Relaxed structures: Fm-3m CdF2(111) on Fm-3m HgF2(111)

1 cell of CdF2(111) on 1 of HgF2(111), with [01-1] along [10-1]; the film is strained by +3.0% and +3.0% in the plane and −3.5% along its normal. The learned potential PET-MAD placed the film on the substrate, for up to three pairs of terminations. DFT then relaxed up to 6 Å on each side of the interface, with the rest of the substrate held and the rest of the film rigid, and the same atoms of each slab alone.

The interface (6 Cd, 26 F and 7 Hg atoms), relaxed in r2SCAN+rVV10:
39
Lattice="3.9174 0 0 -1.9587 3.3925 0 0 0 51.84" pbc="T T F"
F -0.002 2.269 6.574
Hg -0.002 0.006 7.332
F 1.956 1.136 8.133
F 3.914 0 9.772
Hg 1.958 1.13 10.542
F 0 2.262 11.345
F 1.959 1.131 12.945
Hg 0 2.262 13.744
F 0 0 14.544
F 0 2.262 16.143
Hg 0 0 16.943
F 1.959 1.131 17.742
F 0 0 19.342
Hg 1.959 1.131 20.141
F 0 2.262 20.941
F 1.958 1.13 22.538
Hg 0.001 2.259 23.332
F -1.956 3.39 24.137
F 0 2.257 25.725
Hg 1.959 3.388 26.52
F 1.959 1.127 27.329
F -1.957 3.389 28.89
Cd 1.96 1.128 29.605
F 0 2.258 30.32
F 1.96 1.128 31.867
Cd 0 2.259 32.587
F 1.959 3.389 33.306
F -0.001 2.257 34.847
Cd 1.958 3.388 35.573
F 1.958 1.126 36.301
F 1.958 3.388 37.844
Cd 1.958 1.126 38.57
F -0.001 2.257 39.298
F 1.958 1.126 40.83
Cd -0.001 2.258 41.562
F 1.957 3.389 42.273
F -0.003 2.26 43.817
Cd 3.915 0.001 44.558
F 1.954 1.13 45.266

The strained slab of Fm-3m CdF2(111) alone (6 Cd and 12 F atoms), relaxed in r2SCAN+rVV10:
18
Lattice="3.9174 0 0 -1.9587 3.3925 0 0 0 30.24" pbc="T T F"
F 1.96 3.389 6.941
Cd 1.96 1.127 7.652
F 0.001 2.259 8.367
F 1.959 1.126 9.92
Cd 0 2.257 10.636
F 1.958 3.388 11.353
F -0.001 2.257 12.894
Cd 1.958 3.388 13.621
F 1.958 1.126 14.348
F 1.958 3.388 15.892
Cd 1.958 1.126 16.618
F -0.001 2.257 17.346
F 1.958 1.126 18.877
Cd -0.001 2.258 19.61
F 1.957 3.389 20.321
F -0.003 2.26 21.865
Cd 3.915 0.001 22.605
F 1.954 1.13 23.314
